Relaxed structures from a DFT study of these cases:
- CF3COOH adsorbed on amorphous SiO2 with 4.1 OH per nm²
- the reaction OH* + CF3COOH → O2CCF3* + H2O on amorphous SiO2 with 4.1 OH per nm²
- the reaction CF3COOH → O2CCF3* + H* (opening one of the surface's Si-O bonds) on amorphous SiO2 with 4.1 OH per nm²

They can include metastable forms and reference structures, such as a clean host or a free molecule. Learned potentials proposed many of the starting structures, and made any amorphous part.

A slab (C2F3H13O62Si29), relaxed in r2SCAN+rVV10 with the first 34 atoms held:
109
Lattice="12.0481 0 0 -0.1842 12.0409 0 0 0 30" pbc="T T F"
H 6.495 8.504 6
H 1.397 2.37 6.221
H 5.891 4.253 6.189
H 11.44 11.547 6.236
O 0.269 11.59 6.618
O 0.771 2.226 6.933
O 8.161 3.645 7.092
H 10.634 4.226 7.212
Si 6.606 3.958 7.436
Si 6.571 8.685 7.449
Si 0.771 0.764 7.654
O 7.192 10.182 7.744
H 2.94 4.14 7.884
Si 9.444 3.98 8.027
O 5.941 2.668 8.148
O 7.549 7.546 8.092
O 5.076 8.57 8.086
O 2.237 0.405 8.21
O 6.488 5.182 8.481
O 9.145 0.083 8.704
O 11.695 0.874 8.784
O 9.067 5.368 8.81
O 3.884 10.753 8.875
O 9.703 2.679 8.951
Si 7.654 6.183 8.968
Si 7.948 10.878 9
Si 3.326 0.06 9.346
Si 10.2 1.178 9.301
Si 4.285 9.267 9.312
O 8.806 9.659 9.647
O 2.968 8.441 9.835
O 6.863 11.426 10.101
O 5.329 9.28 10.562
O 2.308 11.819 10.685
Si 3.018 4.299 9.33
O 3.015 5.895 9.459
O 4.471 1.165 9.661
Si 5.366 2.515 9.67
O 4.385 3.747 9.989
O 1.808 3.6 10.157
O 7.325 6.419 10.535
Si 2.856 7.02 10.577
O 6.531 2.618 10.81
O 10.354 1.095 10.902
Si 9.202 9.472 11.212
O 1.42 6.775 11.294
O 10.69 9.998 11.486
O 11.729 3.281 11.552
O 4.144 7.028 11.575
Si 1.298 3.314 11.668
O 9.008 7.96 11.711
Si 7.111 11.491 11.705
O 9.044 3.179 11.78
Si 10.454 2.364 11.91
Si 4.969 8.4 11.913
O 7.972 0.861 12.042
Si 7.609 2.434 12.012
Si 7.663 7.081 11.965
Si 2.022 0.282 12.143
O 8.19 10.365 12.103
O 1.941 1.915 12.216
O 0.346 11.783 12.388
O 6.418 8.002 12.486
O 1.692 4.561 12.661
O 5.872 11.325 12.73
Si 1.188 6.117 12.766
Si 11.445 10.558 12.797
O 3.98 9.251 12.858
O 7.947 6.048 13.166
O 0.249 9.301 13.339
O 2.789 11.619 13.25
O 10.733 1.811 13.399
O 11.725 6.143 13.368
O 7.132 2.76 13.522
O 1.979 7.171 13.73
O 10.383 11.204 13.873
Si 3.381 10.279 13.957
Si 10.289 0.668 14.444
F 3.833 2.781 14.352
Si 1.183 8.455 14.37
Si 5.961 11.279 14.384
H 8.012 10.371 14.468
Si 8.249 6.464 14.725
O 9.703 7.212 14.738
O 8.766 0.97 14.838
Si 7.384 1.868 14.882
Si 11.194 6.622 14.854
O 2.283 9.514 14.88
O 7.138 10.258 14.859
O 4.58 10.683 14.943
O 6.247 0.728 14.959
H 7.02 8.326 15.147
O 1.797 1.353 15.449
C 3.223 3.246 15.444
F 3.159 4.573 15.369
O 7.107 7.386 15.364
O 0.149 7.784 15.423
H 0.859 1.033 15.582
C 1.802 2.652 15.602
O 8.385 5.111 15.619
O 11.252 0.773 15.774
O 0.845 3.336 15.884
H 11.836 4.725 15.925
H 9.3 4.969 15.925
O 11.1 5.36 15.866
H 7.566 3.721 16.065
O 7.321 2.78 16.185
H 11.029 1.479 16.391
F 3.953 2.91 16.513

A slab (C2F3H13O62Si29), relaxed in r2SCAN+rVV10 with the first 34 atoms held:
109
Lattice="12.0481 0 0 -0.1842 12.0409 0 0 0 30" pbc="T T F"
H 6.495 8.504 6
H 1.397 2.37 6.221
H 5.891 4.253 6.189
H 11.44 11.547 6.236
O 0.269 11.59 6.618
O 0.771 2.226 6.933
O 8.161 3.645 7.092
H 10.634 4.226 7.212
Si 6.606 3.958 7.436
Si 6.571 8.685 7.449
Si 0.771 0.764 7.654
O 7.192 10.182 7.744
H 2.94 4.14 7.884
Si 9.444 3.98 8.027
O 5.941 2.668 8.148
O 7.549 7.546 8.092
O 5.076 8.57 8.086
O 2.237 0.405 8.21
O 6.488 5.182 8.481
O 9.145 0.083 8.704
O 11.695 0.874 8.784
O 9.067 5.368 8.81
O 3.884 10.753 8.875
O 9.703 2.679 8.951
Si 7.654 6.183 8.968
Si 7.948 10.878 9
Si 3.326 0.06 9.346
Si 10.2 1.178 9.301
Si 4.285 9.267 9.312
O 8.806 9.659 9.647
O 2.968 8.441 9.835
O 6.863 11.426 10.101
O 5.329 9.28 10.562
O 2.308 11.819 10.685
Si 3.018 4.299 9.33
O 3.015 5.895 9.458
O 4.47 1.165 9.661
Si 5.366 2.515 9.67
O 4.386 3.748 9.989
O 1.808 3.599 10.157
O 7.326 6.419 10.536
Si 2.857 7.02 10.576
O 6.531 2.618 10.809
O 10.354 1.095 10.902
Si 9.202 9.472 11.212
O 1.421 6.773 11.294
O 10.69 9.999 11.488
O 11.729 3.281 11.552
O 4.145 7.027 11.574
Si 1.298 3.313 11.668
O 9.009 7.96 11.711
Si 7.111 11.491 11.705
O 9.044 3.179 11.781
Si 10.453 2.365 11.91
Si 4.969 8.4 11.913
O 7.971 0.861 12.043
Si 7.608 2.434 12.012
Si 7.664 7.081 11.965
Si 2.022 0.281 12.144
O 8.189 10.366 12.103
O 1.941 1.914 12.217
O 0.347 11.782 12.393
O 6.419 8.002 12.487
O 1.693 4.56 12.662
O 5.871 11.324 12.729
Si 1.19 6.117 12.767
Si 11.443 10.558 12.8
O 3.98 9.25 12.858
O 7.95 6.049 13.167
O 0.245 9.3 13.343
O 2.792 11.62 13.25
O 10.733 1.812 13.398
O 11.729 6.141 13.371
O 7.128 2.762 13.521
O 1.981 7.173 13.729
O 10.378 11.204 13.873
Si 3.384 10.279 13.957
Si 10.288 0.669 14.445
F 3.782 2.848 14.401
Si 1.184 8.455 14.371
H 8.008 10.358 14.436
Si 5.963 11.277 14.382
Si 8.254 6.461 14.726
O 9.709 7.209 14.741
O 8.767 0.979 14.838
Si 7.38 1.87 14.882
Si 11.199 6.619 14.858
O 2.282 9.516 14.879
O 7.145 10.26 14.853
O 4.582 10.681 14.942
O 6.246 0.727 14.957
H 7.027 8.323 15.152
F 3.021 4.605 15.42
O 7.113 7.383 15.367
O 0.154 7.781 15.427
O 1.797 1.333 15.452
C 3.145 3.281 15.49
H 0.87 0.976 15.574
C 1.752 2.626 15.638
O 8.39 5.105 15.615
O 11.257 0.769 15.769
O 0.768 3.264 15.942
H 11.838 4.72 15.941
H 9.303 4.965 15.928
O 11.107 5.358 15.871
H 7.558 3.721 16.067
O 7.303 2.783 16.183
H 11.114 1.548 16.32
F 3.881 2.975 16.563

A slab (C2F3H13O62Si29), relaxed in r2SCAN+rVV10 with the first 34 atoms held:
109
Lattice="12.0481 0 0 -0.1842 12.0409 0 0 0 30" pbc="T T F"
H 6.495 8.504 6
H 1.397 2.37 6.221
H 5.891 4.253 6.189
H 11.44 11.547 6.236
O 0.269 11.59 6.618
O 0.771 2.226 6.933
O 8.161 3.645 7.092
H 10.634 4.226 7.212
Si 6.606 3.958 7.436
Si 6.571 8.685 7.449
Si 0.771 0.764 7.654
O 7.192 10.182 7.744
H 2.94 4.14 7.884
Si 9.444 3.98 8.027
O 5.941 2.668 8.148
O 7.549 7.546 8.092
O 5.076 8.57 8.086
O 2.237 0.405 8.21
O 6.488 5.182 8.481
O 9.145 0.083 8.704
O 11.695 0.874 8.784
O 9.067 5.368 8.81
O 3.884 10.753 8.875
O 9.703 2.679 8.951
Si 7.654 6.183 8.968
Si 7.948 10.878 9
Si 3.326 0.06 9.346
Si 10.2 1.178 9.301
Si 4.285 9.267 9.312
O 8.806 9.659 9.647
O 2.968 8.441 9.835
O 6.863 11.426 10.101
O 5.329 9.28 10.562
O 2.308 11.819 10.685
Si 3.024 4.294 9.326
O 3.046 5.892 9.435
O 4.471 1.162 9.66
Si 5.367 2.511 9.667
O 4.388 3.743 9.992
O 1.815 3.597 10.156
O 7.329 6.417 10.537
Si 2.863 7.011 10.553
O 6.531 2.617 10.802
O 10.357 1.103 10.903
O 1.411 6.748 11.229
Si 9.193 9.479 11.219
O 10.67 10.02 11.521
O 11.74 3.278 11.554
O 4.137 7.024 11.57
Si 1.308 3.311 11.669
O 9.009 7.962 11.715
Si 7.106 11.497 11.705
O 9.04 3.194 11.751
Si 10.449 2.377 11.909
Si 4.971 8.392 11.909
O 7.97 0.866 12.037
Si 7.614 2.44 11.998
Si 7.671 7.076 11.968
Si 2.005 0.275 12.141
O 8.16 10.354 12.104
O 1.959 1.915 12.23
O 0.328 11.793 12.398
O 6.414 7.98 12.493
O 1.719 4.568 12.646
Si 1.19 6.121 12.712
O 5.857 11.345 12.724
Si 11.393 10.602 12.846
O 3.994 9.248 12.862
O 7.971 6.038 13.164
O 2.771 11.606 13.248
O 11.73 6.122 13.313
O 10.685 1.866 13.411
O 0.172 9.338 13.424
O 7.125 2.779 13.503
O 1.96 7.216 13.644
O 10.321 11.27 13.885
Si 3.367 10.265 13.953
Si 1.157 8.452 14.364
Si 5.933 11.306 14.374
Si 10.276 0.743 14.501
F 4.263 3.856 14.468
H 8.018 10.5 14.582
Si 8.286 6.404 14.73
O 8.705 0.972 14.832
Si 11.247 6.528 14.833
O 9.754 7.112 14.784
O 6.148 0.784 14.922
Si 7.347 1.886 14.868
O 2.278 9.491 14.874
O 7.12 10.323 14.886
O 4.556 10.704 14.939
H 7.053 8.263 15.155
H 3.997 1.59 15.412
F 2.773 5.1 15.45
O 7.157 7.331 15.39
O 0.193 7.687 15.422
O 3.024 1.565 15.497
C 2.457 2.752 15.534
C 3.434 3.952 15.517
O 1.262 2.906 15.605
O 8.4 5.031 15.598
O 11.174 0.922 15.82
H 11.932 1.523 15.786
H 11.94 4.566 15.759
O 11.21 5.2 15.773
H 9.307 4.839 15.887
H 7.502 3.707 16.092
O 7.178 2.787 16.17
F 4.169 3.938 16.633

A slab (C2F3H13O62Si29), relaxed in r2SCAN+rVV10 with the first 34 atoms held:
109
Lattice="12.0481 0 0 -0.1842 12.0409 0 0 0 30" pbc="T T F"
H 6.495 8.504 6
H 1.397 2.37 6.221
H 5.891 4.253 6.189
H 11.44 11.547 6.236
O 0.269 11.59 6.618
O 0.771 2.226 6.933
O 8.161 3.645 7.092
H 10.634 4.226 7.212
Si 6.606 3.958 7.436
Si 6.571 8.685 7.449
Si 0.771 0.764 7.654
O 7.192 10.182 7.744
H 2.94 4.14 7.884
Si 9.444 3.98 8.027
O 5.941 2.668 8.148
O 7.549 7.546 8.092
O 5.076 8.57 8.086
O 2.237 0.405 8.21
O 6.488 5.182 8.481
O 9.145 0.083 8.704
O 11.695 0.874 8.784
O 9.067 5.368 8.81
O 3.884 10.753 8.875
O 9.703 2.679 8.951
Si 7.654 6.183 8.968
Si 7.948 10.878 9
Si 3.326 0.06 9.346
Si 10.2 1.178 9.301
Si 4.285 9.267 9.312
O 8.806 9.659 9.647
O 2.968 8.441 9.835
O 6.863 11.426 10.101
O 5.329 9.28 10.562
O 2.308 11.819 10.685
Si 3.014 4.295 9.332
O 3.006 5.892 9.459
O 4.471 1.165 9.66
Si 5.366 2.515 9.671
O 4.385 3.749 9.985
O 1.808 3.598 10.164
O 7.32 6.419 10.535
Si 2.847 7.02 10.572
O 6.531 2.618 10.809
O 10.351 1.091 10.902
Si 9.204 9.475 11.212
O 1.402 6.792 11.28
O 10.692 9.994 11.493
O 11.731 3.269 11.56
O 4.132 7.027 11.575
Si 1.299 3.313 11.678
O 9.002 7.962 11.711
Si 7.112 11.489 11.704
O 9.044 3.178 11.772
Si 10.451 2.357 11.919
Si 4.959 8.397 11.908
O 7.965 0.86 12.044
Si 7.61 2.435 12.011
Si 7.655 7.086 11.958
Si 2.02 0.286 12.144
O 8.187 10.362 12.102
O 1.956 1.919 12.223
O 0.343 11.787 12.377
O 6.407 7.996 12.491
O 1.675 4.582 12.654
Si 1.169 6.132 12.749
O 5.871 11.31 12.726
Si 11.433 10.577 12.805
O 3.969 9.251 12.851
O 7.959 6.057 13.163
O 2.78 11.625 13.266
O 10.711 1.819 13.411
O 11.704 6.167 13.358
O 0.234 9.318 13.36
O 7.146 2.758 13.524
O 1.964 7.184 13.715
O 10.362 11.219 13.864
Si 3.378 10.278 13.956
O 5.149 5.026 14.268
Si 1.177 8.466 14.37
Si 5.963 11.267 14.375
Si 10.304 0.679 14.482
H 8.035 10.421 14.511
Si 8.235 6.466 14.711
Si 11.194 6.632 14.849
O 9.69 7.198 14.773
O 6.243 0.715 14.948
O 8.761 0.967 14.855
Si 7.381 1.857 14.876
O 2.29 9.506 14.885
O 7.149 10.246 14.852
O 4.589 10.658 14.938
F 3.22 3.327 14.985
H 7.069 8.39 15.111
C 4.535 5.282 15.267
O 7.088 7.438 15.33
O 0.152 7.779 15.43
O 8.307 5.145 15.656
O 11.259 0.741 15.785
C 3.372 4.386 15.766
F 2.195 5.073 15.767
H 5.541 6.783 15.805
O 11.12 5.352 15.861
H 9.195 4.979 16.008
H 7.487 3.714 16.051
H 11.947 4.949 16.139
O 4.733 6.285 16.1
O 7.274 2.771 16.182
H 11.068 1.381 16.472
F 3.584 3.971 17.016

A slab (C2F3H13O62Si29), relaxed in r2SCAN+rVV10 with the first 34 atoms held:
109
Lattice="12.0481 0 0 -0.1842 12.0409 0 0 0 30" pbc="T T F"
H 6.495 8.504 6
H 1.397 2.37 6.221
H 5.891 4.253 6.189
H 11.44 11.547 6.236
O 0.269 11.59 6.618
O 0.771 2.226 6.933
O 8.161 3.645 7.092
H 10.634 4.226 7.212
Si 6.606 3.958 7.436
Si 6.571 8.685 7.449
Si 0.771 0.764 7.654
O 7.192 10.182 7.744
H 2.94 4.14 7.884
Si 9.444 3.98 8.027
O 5.941 2.668 8.148
O 7.549 7.546 8.092
O 5.076 8.57 8.086
O 2.237 0.405 8.21
O 6.488 5.182 8.481
O 9.145 0.083 8.704
O 11.695 0.874 8.784
O 9.067 5.368 8.81
O 3.884 10.753 8.875
O 9.703 2.679 8.951
Si 7.654 6.183 8.968
Si 7.948 10.878 9
Si 3.326 0.06 9.346
Si 10.2 1.178 9.301
Si 4.285 9.267 9.312
O 8.806 9.659 9.647
O 2.968 8.441 9.835
O 6.863 11.426 10.101
O 5.329 9.28 10.562
O 2.308 11.819 10.685
Si 3.017 4.298 9.329
O 3.012 5.893 9.462
O 4.471 1.164 9.661
Si 5.366 2.514 9.67
O 4.385 3.747 9.989
O 1.806 3.594 10.151
O 7.323 6.419 10.535
Si 2.854 7.02 10.577
O 6.53 2.617 10.811
O 10.354 1.095 10.902
Si 9.2 9.47 11.213
O 1.418 6.778 11.294
O 10.688 9.995 11.489
O 11.727 3.283 11.55
O 4.143 7.029 11.575
Si 1.296 3.313 11.663
O 9.005 7.958 11.711
Si 7.109 11.491 11.705
O 9.043 3.178 11.784
Si 10.454 2.365 11.91
Si 4.967 8.401 11.913
O 7.972 0.86 12.043
Si 7.608 2.432 12.014
Si 7.659 7.08 11.965
Si 2.019 0.28 12.143
O 8.187 10.364 12.104
O 1.935 1.914 12.214
O 0.344 11.78 12.382
O 6.416 8.003 12.487
O 1.697 4.562 12.651
O 5.87 11.328 12.73
Si 1.188 6.115 12.765
Si 11.444 10.557 12.798
O 3.979 9.253 12.859
O 7.941 6.046 13.165
O 0.247 9.3 13.342
O 2.783 11.618 13.252
O 10.737 1.81 13.398
O 11.724 6.139 13.364
O 7.131 2.757 13.525
O 1.977 7.167 13.732
O 10.385 11.209 13.872
Si 3.377 10.279 13.959
F 3.919 2.617 14.248
Si 10.288 0.671 14.444
Si 1.181 8.451 14.372
H 7.999 10.35 14.433
Si 5.958 11.277 14.383
Si 8.244 6.464 14.724
O 9.699 7.212 14.732
O 8.767 0.967 14.842
Si 11.188 6.618 14.848
Si 7.383 1.865 14.884
O 2.281 9.51 14.882
O 7.136 10.254 14.853
O 4.575 10.686 14.944
O 6.25 0.723 14.966
H 7.014 8.324 15.145
F 3.444 4.479 15.247
C 3.369 3.155 15.341
O 1.774 1.41 15.446
O 7.103 7.385 15.365
O 0.145 7.776 15.422
C 1.897 2.71 15.515
H 0.817 1.166 15.599
O 8.382 5.112 15.619
O 1.012 3.503 15.732
O 11.243 0.799 15.78
H 11.82 4.714 15.889
H 9.301 4.966 15.915
O 11.087 5.351 15.856
H 7.569 3.721 16.064
O 7.328 2.779 16.187
F 4.07 2.758 16.408
H 10.887 1.324 16.503

A slab (C2F3H13O62Si29), relaxed in r2SCAN+rVV10 with the first 34 atoms held:
109
Lattice="12.0481 0 0 -0.1842 12.0409 0 0 0 30" pbc="T T F"
H 6.495 8.504 6
H 1.397 2.37 6.221
H 5.891 4.253 6.189
H 11.44 11.547 6.236
O 0.269 11.59 6.618
O 0.771 2.226 6.933
O 8.161 3.645 7.092
H 10.634 4.226 7.212
Si 6.606 3.958 7.436
Si 6.571 8.685 7.449
Si 0.771 0.764 7.654
O 7.192 10.182 7.744
H 2.94 4.14 7.884
Si 9.444 3.98 8.027
O 5.941 2.668 8.148
O 7.549 7.546 8.092
O 5.076 8.57 8.086
O 2.237 0.405 8.21
O 6.488 5.182 8.481
O 9.145 0.083 8.704
O 11.695 0.874 8.784
O 9.067 5.368 8.81
O 3.884 10.753 8.875
O 9.703 2.679 8.951
Si 7.654 6.183 8.968
Si 7.948 10.878 9
Si 3.326 0.06 9.346
Si 10.2 1.178 9.301
Si 4.285 9.267 9.312
O 8.806 9.659 9.647
O 2.968 8.441 9.835
O 6.863 11.426 10.101
O 5.329 9.28 10.562
O 2.308 11.819 10.685
Si 3.015 4.295 9.331
O 3.006 5.89 9.466
O 4.471 1.165 9.662
Si 5.366 2.515 9.669
O 4.386 3.749 9.988
O 1.811 3.586 10.158
O 7.323 6.419 10.535
Si 2.85 7.021 10.577
O 6.529 2.623 10.81
O 10.356 1.093 10.901
Si 9.204 9.473 11.214
O 1.41 6.785 11.291
O 10.688 10.002 11.499
O 11.737 3.267 11.56
O 4.137 7.031 11.579
Si 1.304 3.308 11.674
O 9.011 7.957 11.708
Si 7.118 11.49 11.703
O 9.048 3.182 11.769
Si 10.454 2.357 11.919
Si 4.97 8.399 11.912
O 7.973 0.863 12.029
Si 7.617 2.435 12.003
Si 7.665 7.081 11.963
Si 2.019 0.28 12.143
O 8.183 10.358 12.102
O 1.963 1.916 12.232
O 0.347 11.783 12.392
O 6.419 8 12.485
O 1.699 4.568 12.65
O 5.878 11.332 12.733
Si 1.185 6.119 12.76
Si 11.429 10.574 12.818
O 3.995 9.252 12.87
O 7.944 6.046 13.164
O 2.8 11.621 13.244
O 10.709 1.821 13.41
O 11.724 6.128 13.373
O 0.231 9.31 13.362
O 7.139 2.753 13.517
O 1.971 7.176 13.725
O 10.371 11.224 13.882
Si 3.376 10.278 13.958
Si 1.174 8.456 14.374
Si 5.962 11.281 14.379
Si 10.309 0.694 14.501
H 8.039 10.46 14.588
Si 8.239 6.46 14.723
O 9.7 7.195 14.74
O 8.738 0.92 14.82
Si 7.403 1.862 14.875
Si 11.191 6.613 14.853
O 2.285 9.507 14.881
O 7.139 10.286 14.887
O 4.572 10.709 14.945
O 6.201 0.753 14.95
H 7.036 8.337 15.138
O 7.106 7.397 15.356
O 0.153 7.762 15.431
H 4.502 1.455 15.478
O 8.349 5.107 15.621
O 2.051 1.123 15.673
F 2.291 4.419 15.658
H 0.064 0.933 15.833
O 4.02 2.248 15.802
O 11.145 0.895 15.855
C 2.727 2.087 15.927
H 9.254 4.947 15.941
O 11.066 5.351 15.871
H 7.536 3.709 16.072
H 11.796 4.755 16.062
O 7.295 2.765 16.179
C 2.122 3.39 16.502
F 0.797 3.235 16.683
F 2.668 3.704 17.67

A slab (C2F3H11O61Si29), relaxed in r2SCAN+rVV10 with the first 34 atoms held:
106
Lattice="12.0481 0 0 -0.1842 12.0409 0 0 0 30" pbc="T T F"
H 6.495 8.504 6
H 1.397 2.37 6.221
H 5.891 4.253 6.189
H 11.44 11.547 6.236
O 0.269 11.59 6.618
O 0.771 2.226 6.933
O 8.161 3.645 7.092
H 10.634 4.226 7.212
Si 6.606 3.958 7.436
Si 6.571 8.685 7.449
Si 0.771 0.764 7.654
O 7.192 10.182 7.744
H 2.94 4.14 7.884
Si 9.444 3.98 8.027
O 5.941 2.668 8.148
O 7.549 7.546 8.092
O 5.076 8.57 8.086
O 2.237 0.405 8.21
O 6.488 5.182 8.481
O 9.145 0.083 8.704
O 11.695 0.874 8.784
O 9.067 5.368 8.81
O 3.884 10.753 8.875
O 9.703 2.679 8.951
Si 7.654 6.183 8.968
Si 7.948 10.878 9
Si 3.326 0.06 9.346
Si 10.2 1.178 9.301
Si 4.285 9.267 9.312
O 8.806 9.659 9.647
O 2.968 8.441 9.835
O 6.863 11.426 10.101
O 5.329 9.28 10.562
O 2.308 11.819 10.685
Si 3.019 4.297 9.331
O 3.012 5.892 9.461
O 4.469 1.165 9.659
Si 5.367 2.513 9.671
O 4.39 3.749 9.987
O 1.814 3.594 10.16
O 7.32 6.419 10.534
Si 2.852 7.021 10.575
O 6.524 2.607 10.82
O 10.356 1.101 10.902
Si 9.203 9.463 11.21
O 1.41 6.786 11.283
O 11.731 3.292 11.547
O 10.696 9.98 11.479
O 4.137 7.029 11.577
Si 1.301 3.318 11.674
O 9.004 7.952 11.711
Si 7.115 11.484 11.706
O 9.035 3.186 11.758
Si 10.449 2.383 11.897
Si 4.963 8.402 11.913
Si 7.61 2.429 12.017
Si 7.656 7.078 11.966
Si 2.018 0.281 12.144
O 7.975 0.855 12.053
O 8.192 10.358 12.097
O 1.938 1.915 12.221
O 0.345 11.772 12.39
O 6.411 7.998 12.488
O 1.695 4.576 12.652
O 5.876 11.309 12.727
Si 1.183 6.129 12.755
Si 11.428 10.557 12.795
O 3.969 9.256 12.851
O 7.938 6.04 13.163
O 2.783 11.628 13.26
O 10.709 1.846 13.393
O 11.721 6.139 13.362
O 0.207 9.305 13.383
O 7.158 2.756 13.535
O 1.966 7.187 13.721
O 10.332 11.228 13.819
Si 3.378 10.281 13.958
Si 10.287 0.685 14.415
Si 1.169 8.461 14.388
Si 5.97 11.261 14.38
H 8.039 10.386 14.542
Si 8.243 6.443 14.724
O 9.707 7.169 14.744
O 6.268 0.711 14.946
O 8.794 0.986 14.893
Si 7.392 1.863 14.9
Si 11.202 6.606 14.853
O 2.277 9.519 14.881
O 7.142 10.238 14.863
O 4.584 10.674 14.938
H 7.035 8.317 15.151
O 7.113 7.375 15.367
O 0.165 7.743 15.443
O 8.362 5.082 15.609
O 11.353 0.884 15.679
O 11.115 5.322 15.858
F 2.12 0.79 15.98
H 9.257 4.926 15.953
H 7.514 3.708 16.092
O 7.267 2.768 16.202
H 11.907 4.919 16.217
O 11.54 10.824 16.444
C 11.827 11.979 16.351
C 1.245 0.536 16.972
F 0.993 1.689 17.605
F 1.618 11.732 17.822

A slab (C2F3H11O61Si29), relaxed in r2SCAN+rVV10 with the first 34 atoms held:
106
Lattice="12.0481 0 0 -0.1842 12.0409 0 0 0 30" pbc="T T F"
H 6.495 8.504 6
H 1.397 2.37 6.221
H 5.891 4.253 6.189
H 11.44 11.547 6.236
O 0.269 11.59 6.618
O 0.771 2.226 6.933
O 8.161 3.645 7.092
H 10.634 4.226 7.212
Si 6.606 3.958 7.436
Si 6.571 8.685 7.449
Si 0.771 0.764 7.654
O 7.192 10.182 7.744
H 2.94 4.14 7.884
Si 9.444 3.98 8.027
O 5.941 2.668 8.148
O 7.549 7.546 8.092
O 5.076 8.57 8.086
O 2.237 0.405 8.21
O 6.488 5.182 8.481
O 9.145 0.083 8.704
O 11.695 0.874 8.784
O 9.067 5.368 8.81
O 3.884 10.753 8.875
O 9.703 2.679 8.951
Si 7.654 6.183 8.968
Si 7.948 10.878 9
Si 3.326 0.06 9.346
Si 10.2 1.178 9.301
Si 4.285 9.267 9.312
O 8.806 9.659 9.647
O 2.968 8.441 9.835
O 6.863 11.426 10.101
O 5.329 9.28 10.562
O 2.308 11.819 10.685
Si 3.022 4.296 9.332
O 3.008 5.891 9.47
O 4.469 1.166 9.661
Si 5.37 2.513 9.672
O 4.395 3.751 9.988
O 1.821 3.585 10.16
O 7.321 6.417 10.535
Si 2.848 7.023 10.581
O 6.53 2.606 10.82
O 10.358 1.097 10.9
Si 9.2 9.463 11.21
O 1.408 6.788 11.295
O 11.736 3.29 11.543
O 10.692 9.982 11.48
O 4.134 7.034 11.583
Si 1.306 3.315 11.674
O 9.004 7.953 11.708
Si 7.114 11.489 11.705
O 9.046 3.182 11.766
Si 10.459 2.377 11.893
Si 4.963 8.405 11.915
O 7.986 0.854 12.049
Si 7.618 2.428 12.016
Si 7.656 7.078 11.966
Si 2.013 0.28 12.143
O 8.187 10.358 12.1
O 1.94 1.913 12.227
O 0.334 11.78 12.379
O 6.413 8.002 12.486
O 1.698 4.572 12.652
O 5.873 11.33 12.727
Si 1.181 6.121 12.766
Si 11.438 10.553 12.79
O 3.977 9.266 12.856
O 7.939 6.047 13.169
O 2.768 11.626 13.268
O 10.737 1.817 13.379
O 11.72 6.129 13.376
O 0.244 9.308 13.351
O 7.168 2.753 13.535
O 1.97 7.174 13.731
O 10.347 11.201 13.842
Si 3.376 10.284 13.965
Si 10.298 0.671 14.404
Si 1.178 8.455 14.38
H 8.01 10.346 14.438
Si 5.968 11.276 14.38
Si 8.241 6.471 14.728
O 9.697 7.22 14.734
O 7.142 10.246 14.845
O 8.812 0.981 14.887
Si 7.414 1.869 14.903
Si 11.184 6.619 14.858
O 2.287 9.506 14.885
O 4.58 10.697 14.94
O 6.285 0.72 14.96
H 7.021 8.34 15.146
O 7.099 7.398 15.358
O 0.139 7.781 15.426
O 8.371 5.121 15.625
O 11.362 0.708 15.696
O 0.04 2.842 15.817
H 11.639 4.586 15.838
H 9.283 4.994 15.95
O 11.078 5.373 15.887
C 0.098 1.682 16.116
H 7.565 3.724 16.084
O 7.32 2.783 16.199
F 1.982 0.29 16.358
C 1.19 1.119 17.057
F 1.929 2.099 17.554
F 0.639 0.433 18.06

A slab (H12O60Si29), relaxed in r2SCAN+rVV10 with the first 34 atoms held:
101
Lattice="12.0481 0 0 -0.1842 12.0409 0 0 0 30" pbc="T T F"
H 6.495 8.504 6
H 1.397 2.37 6.221
H 5.891 4.253 6.189
H 11.44 11.547 6.235
O 0.269 11.591 6.618
O 0.771 2.226 6.933
O 8.161 3.645 7.092
H 10.633 4.226 7.212
Si 6.606 3.958 7.436
Si 6.571 8.685 7.449
Si 0.771 0.764 7.654
O 7.192 10.182 7.744
H 2.94 4.14 7.884
Si 9.444 3.98 8.027
O 5.941 2.668 8.148
O 7.549 7.546 8.092
O 5.076 8.57 8.086
O 2.237 0.405 8.21
O 6.488 5.182 8.481
O 9.145 0.083 8.704
O 11.695 0.874 8.784
O 9.067 5.368 8.81
O 3.884 10.753 8.875
O 9.703 2.679 8.951
Si 7.654 6.183 8.968
Si 7.948 10.878 9.001
Si 3.326 0.06 9.346
Si 10.2 1.178 9.301
Si 4.285 9.267 9.312
O 8.806 9.659 9.647
O 2.968 8.441 9.835
O 6.863 11.426 10.101
O 5.329 9.28 10.562
O 2.308 11.819 10.685
Si 3.012 4.298 9.33
O 3.003 5.894 9.464
O 4.47 1.167 9.661
Si 5.362 2.519 9.667
O 4.384 3.753 9.985
O 1.808 3.589 10.154
O 7.332 6.403 10.545
Si 2.842 7.022 10.578
O 6.529 2.637 10.802
O 10.358 1.095 10.901
Si 9.194 9.476 11.218
O 1.402 6.791 11.289
O 11.736 3.279 11.55
O 10.683 9.99 11.503
O 4.128 7.033 11.581
Si 1.304 3.314 11.672
O 8.996 7.962 11.719
Si 7.112 11.502 11.703
O 9.054 3.195 11.75
Si 10.458 2.368 11.904
Si 4.957 8.403 11.91
O 7.978 0.875 12.006
Si 7.624 2.446 11.984
Si 7.653 7.084 11.969
Si 2.011 0.285 12.14
O 8.178 10.369 12.104
O 1.953 1.917 12.217
O 0.333 11.788 12.362
O 6.405 8 12.481
O 1.696 4.574 12.643
O 5.869 11.368 12.733
Si 1.174 6.12 12.758
Si 11.448 10.562 12.805
O 3.981 9.269 12.855
O 7.926 6.083 13.214
O 0.266 9.312 13.343
O 2.762 11.624 13.267
O 10.708 1.834 13.4
O 11.711 6.151 13.36
O 7.17 2.769 13.505
O 1.975 7.167 13.724
O 10.402 11.203 13.892
Si 3.372 10.283 13.96
Si 1.186 8.448 14.371
Si 5.938 11.339 14.384
Si 10.316 0.683 14.455
H 8.035 10.611 14.614
Si 8.206 6.607 14.737
O 8.736 0.853 14.752
Si 7.432 1.848 14.842
O 9.724 7.175 14.765
Si 11.221 6.588 14.875
O 2.295 9.498 14.889
O 7.143 10.355 14.88
O 4.573 10.709 14.938
O 6.216 0.792 14.961
H 7.137 8.611 15.108
O 7.164 7.662 15.33
O 0.154 7.777 15.426
O 11.23 0.979 15.754
O 8.109 5.321 15.76
H 7.683 3.725 15.941
H 10.671 4.673 15.919
O 11.344 5.357 15.911
O 7.516 2.782 16.132
H 11.163 0.417 16.527
H 7.846 5.609 16.641
